Relaxed crystal structures

LaCoO3 (P-1), relaxed in r2SCAN+U:
{"group": "P-1", "cell": {"a": 5.44, "b": 5.441, "c": 18.051, "alpha": 82.32, "beta": 82.38, "gamma": 60.46}, "sites": [["La", "2i", 0.05, 0.0719, 0.8127], ["La", "2i", 0.1899, 0.1847, 0.4382], ["La", "2i", 0.3195, 0.3029, 0.063], ["La", "2i", 0.4207, 0.4544, 0.6879], ["Co", "1a", 0, 0, 0], ["Co", "1h", 0.5, 0.5, 0.5], ["Co", "2i", 0.1157, 0.1337, 0.6251], ["Co", "2i", 0.2633, 0.2342, 0.2507], ["Co", "2i", 0.3656, 0.3833, 0.875], ["O", "2i", 0.0722, 0.5019, 0.3247], ["O", "2i", 0.0789, 0.5947, 0.7989], ["O", "2i", 0.1099, 0.2525, 0.9375], ["O", "2i", 0.145, 0.9841, 0.3098], ["O", "2i", 0.1547, 0.6838, 0.4491], ["O", "2i", 0.1922, 0.7245, 0.926], ["O", "2i", 0.3047, 0.7699, 0.5744], ["O", "2i", 0.347, 0.8293, 0.0485], ["O", "2i", 0.3743, 0.2535, 0.5588], ["O", "2i", 0.3808, 0.484, 0.1888], ["O", "2i", 0.3863, 0.9494, 0.6994], ["O", "2i", 0.4602, 0.9573, 0.1761]]}
